Relaxed structures: amorphous Al66Nb34 oxide

A learned potential made each cell by melting and quenching, and DFT then relaxed it at 0 K.

A cell of the glass, with its volume free (Al24Nb12O66), relaxed in r2SCAN+rVV10:
102
Lattice="10.847 0 0 0 10.847 0 0 0 10.847" pbc="T T T"
O 2.719 1.546 0.048
O 0.529 10.825 0.018
Nb 4.135 9.182 0.105
O 0.007 5.144 0.176
O 7.098 0.616 0.448
Nb 3.83 2.967 0.496
O 10.801 8.165 0.463
O 5.809 8.403 0.759
O 4.778 5.742 0.91
O 7.443 6.068 0.971
Al 0.51 1.336 1.142
O 2.703 4.418 1.132
O 2.726 9.218 1.251
O 8.232 9.052 1.419
O 8.968 3.869 1.644
Al 0.997 4.702 1.645
Al 5.946 6.836 1.674
Nb 6.808 10.194 1.668
O 4.817 10.408 1.765
O 0.759 2.952 1.895
Al 9.828 8.509 1.872
O 4.759 2.619 2.075
O 9.809 1.22 2.167
Al 3.476 5.725 2.252
O 1.634 0.561 2.441
O 1.739 6.188 2.476
Nb 8.51 5.509 2.626
O 9.679 6.943 2.613
O 4.42 7.133 2.845
Al 10.099 3.019 2.85
Nb 3.095 10.481 2.894
O 6.82 6.546 3.236
O 10.263 9.614 3.173
O 7.479 0.028 3.333
O 10.681 4.749 3.276
O 3.967 4.571 3.553
Nb 9.331 0.241 3.732
O 4.004 0.969 3.946
Nb 4.534 2.859 4.007
Al 0.777 6.116 3.961
Al 5.433 6.993 4.249
O 8.278 4.744 4.287
O 2.699 9.299 4.265
O 9.799 2.136 4.36
O 5.733 8.68 4.652
O 6.147 3.095 4.82
O 0.083 7.437 4.935
O 2.005 5.626 5.186
O 3.326 3.069 5.618
Al 7.483 3.956 5.597
O 9.61 0.097 5.706
O 5.058 6.073 5.689
O 1.991 0.536 5.944
Al 2.565 9.727 5.944
Al 9.803 1.835 6.161
Nb 3.307 5.186 6.418
Nb 5.822 9.205 6.403
O 7.168 10.458 6.423
O 0.43 2.767 6.481
O 8.464 2.861 6.492
Nb 10.79 7.604 6.744
Nb 2.236 2.076 6.896
O 4.05 9.671 6.887
O 9.176 8.489 6.984
O 1.62 8.638 6.958
O 7.414 4.919 7.103
O 10.691 5.816 7.064
O 6.307 7.705 7.297
O 4.893 4.383 7.416
Al 5.996 5.914 7.38
Al 0.308 4.218 7.539
O 2.086 4.134 7.636
O 3.222 6.62 7.593
Nb 8.758 10.303 7.665
O 9.573 1.202 7.961
O 3.797 1.784 8.116
Al 8.112 3.495 8.181
O 6.679 2.314 8.416
Al 2.529 7.987 8.511
O 1.463 1.194 8.553
Al 5.013 3.084 8.634
O 9.925 3.798 8.654
O 10.336 9.926 8.861
O 7.445 10.493 8.943
O 0.875 7.527 9.099
O 6.054 6.021 9.233
Al 3.008 0.602 9.347
Al 10.724 0.889 9.363
O 2.436 9.621 9.445
O 8.998 6.708 9.57
Al 6.378 0.95 9.661
O 3.997 4.208 9.744
O 4.698 10.652 9.809
O 7.964 4.1 9.937
O 3.725 7.505 9.915
Al 4.499 5.871 10.037
Al 7.621 5.827 10.066
Al 0.657 9.268 10.077
Al 10.558 6.734 10.239
O 5.252 2.239 10.301
Al 9.658 3.766 10.518
O 10.384 2.158 10.579

A cell of the glass, with its volume free (Al24Nb12O66), relaxed in r2SCAN+rVV10:
102
Lattice="10.8718 0 0 0 10.8718 0 0 0 10.8718" pbc="T T T"
O 4.705 4.324 0.082
Al 3.466 5.587 0.12
Al 0.837 5.67 0.159
Nb 0.819 9.587 0.231
O 0.51 0.52 0.44
O 5.757 1.704 0.562
O 8.066 8.402 0.64
O 7.471 3.689 0.689
O 2.542 9.277 0.749
O 4.29 6.982 0.778
Al 4.107 2.473 0.884
Al 4.001 10.225 1.006
O 0.788 7.371 1.14
O 2.174 5.103 1.242
O 5.758 9.888 1.254
Al 7.299 2.074 1.391
O 6.628 5.903 1.422
O 8.761 1.231 1.608
O 3.395 0.835 1.733
O 10.335 9.588 1.831
Al 10.295 0.537 1.855
Al 8.777 8.729 2.139
O 3.451 3.036 2.477
O 9.431 4.443 2.53
Nb 7.606 4.673 2.507
Nb 4.877 6.845 2.501
Al 2.274 1.662 2.938
O 4.213 8.958 2.851
O 6.856 2.87 3.036
O 4.619 5.082 2.99
Nb 0.531 7.443 2.972
Al 5.988 9.48 2.981
O 0.678 0.731 3.118
O 9.574 7.458 3.117
O 7.771 9.832 3.113
Nb 2.673 4.697 3.249
O 2.83 6.818 3.195
O 6.427 7.731 3.226
O 1.191 3.201 3.265
O 0.728 5.662 3.634
Al 10.666 4.151 3.734
O 1.421 8.838 3.987
O 7.153 5.381 4.142
Al 3.167 8.334 4.117
O 5.788 10.441 4.507
O 2.73 0.808 4.601
O 8.088 1.245 4.797
Al 6.817 2.413 4.768
O 4.666 7.124 4.912
O 9.826 9.994 4.858
O 2.814 4.398 5.04
Nb 0.636 10.811 5.039
Nb 7.941 10.297 5.07
O 9.855 4.145 5.28
Nb 6.64 6.894 5.338
O 7.783 8.278 5.359
Nb 4.245 0.226 5.598
O 5.29 1.91 5.619
O 3.604 9.198 5.612
O 10.845 1.424 5.873
O 7.177 3.4 6.181
O 7.618 5.879 6.613
Al 4.075 7.736 6.627
O 1.12 9.978 6.615
Al 3.142 4.691 6.735
Nb 8.852 4.369 6.786
O 7.208 10.394 6.817
O 2.842 6.427 6.891
O 5.735 7.438 7.093
Al 5.714 2.968 7.161
O 4.741 4.349 7.161
O 3.902 0.203 7.392
Al 10.184 1.433 7.526
O 9.196 2.833 7.799
O 2.044 3.917 7.861
O 9.85 5.627 7.869
O 9.669 10.614 7.923
O 0.506 7.732 8.023
O 3.383 8.415 8.181
Al 0.336 9.611 8.185
Al 2.155 7.143 8.341
Al 8.026 9.991 8.3
O 8.156 8.158 8.439
O 0.663 1.509 8.601
O 5.924 2.029 8.556
Al 6.565 7.17 8.631
Al 3.375 10.06 8.783
Nb 9.727 7.124 9.019
O 7.007 5.652 9.348
O 1.674 10.005 9.285
Nb 1.547 2.941 9.351
O 5.775 8.201 9.731
O 7.157 10.58 9.73
Al 5.789 0.891 9.8
O 2.203 6.192 9.827
O 10.357 8.934 9.798
O 4.342 10.715 10.091
O 2.995 2.421 10.37
O 0.498 4.021 10.39
O 10.06 6.234 10.534
Al 6.407 4.88 10.764
Al 6.703 9.147 10.803

A cell of the glass, with its volume free (Al24Nb12O66), relaxed in r2SCAN+rVV10:
102
Lattice="10.7981 0 0 0 10.7981 0 0 0 10.7981" pbc="T T T"
O 9.219 8.717 0.148
O 6.147 0.596 0.197
O 3.826 10.332 0.349
O 0.766 10.401 0.361
Al 2.283 9.546 0.518
O 3.652 6.891 0.67
O 0.737 2.423 0.807
O 7.705 2.88 0.766
O 5.722 4.758 0.851
Nb 9.82 10.238 0.948
Al 7.802 4.68 1.095
O 0.844 6.315 1.722
O 6.389 8.517 1.706
Al 6.222 10.291 1.656
O 9.464 4.417 1.822
O 4.597 2.457 1.897
Al 10.414 2.919 2.029
O 7.992 10.674 2.004
O 2.299 8.749 2.066
Nb 2.483 6.928 2.215
Al 4.875 4.081 2.299
O 7.38 5.895 2.37
O 3.594 5.264 2.662
Al 10.572 5.387 2.779
O 10.363 10.062 2.778
O 4.992 10.602 2.91
Al 4.114 1.354 3.116
O 9.705 1.756 3.101
O 0.67 3.89 3.137
Nb 7.026 7.513 3.119
O 8.816 8.201 3.309
O 2.548 1.747 3.708
Nb 8.808 10.431 3.821
O 5.305 4.241 4.081
O 5.334 7.153 4.094
O 2.491 6.875 4.231
O 7.019 9.647 4.201
Al 1.783 3.158 4.256
O 10.571 6.289 4.264
Al 3.936 5.521 4.423
O 5.136 1.456 4.645
Al 9.551 2.549 4.672
Al 5.57 10.523 4.747
O 8.68 3.992 4.798
Al 9.465 7.624 4.929
O 8.627 1.102 5.21
O 2.656 4.384 5.183
Al 5.508 3 5.302
O 7.998 6.734 5.292
Al 1.142 6.552 5.372
O 9.503 9.443 5.381
O 0.441 2.643 5.458
O 4.304 9.408 5.592
Al 4.968 7.719 5.702
Al 8.156 5.109 6.009
O 4.226 6.178 6.132
O 0.043 7.701 6.212
O 6.847 2.761 6.435
O 6.407 10.757 6.463
Al 7.603 1.218 6.641
O 2.778 0.928 6.677
O 4.553 3.489 6.684
Al 10.727 9.405 6.741
O 0.079 0.394 6.871
O 1.726 6.025 6.936
Al 3.292 10.078 6.902
Nb 1.262 1.876 7.038
O 5.963 8.018 7.114
O 6.739 5.206 7.172
O 1.864 9.084 7.216
Nb 3.321 4.833 7.321
O 9.402 4.925 7.294
Al 6.108 9.649 7.778
O 2.015 3.502 7.907
Al 6.089 3.593 7.912
Al 6.742 6.724 8.047
O 8.483 1.241 8.125
O 4.43 10.175 8.306
O 8.392 7.165 8.443
O 9.998 9.535 8.412
Nb 1.687 7.486 8.472
Al 9.988 0.534 8.668
O 0.535 1.704 8.847
O 4.685 4.428 8.803
O 3.184 6.318 8.788
O 5.78 1.861 8.891
O 7.534 3.484 9.055
Nb 9.558 5.453 9.052
O 7.217 9.611 9.056
O 0.099 6.873 9.167
Al 8.665 8.687 9.253
O 5.826 6.703 9.554
O 3.045 1.758 9.735
O 0.066 4.25 9.703
Nb 4.49 0.677 9.835
O 2.153 8.52 9.887
Nb 7.519 1.899 10.019
Nb 1.573 3.144 10.138
O 9.228 0.776 10.399
Nb 4.578 5.668 10.378
O 8.356 5.507 10.45
O 2.813 4.362 10.677
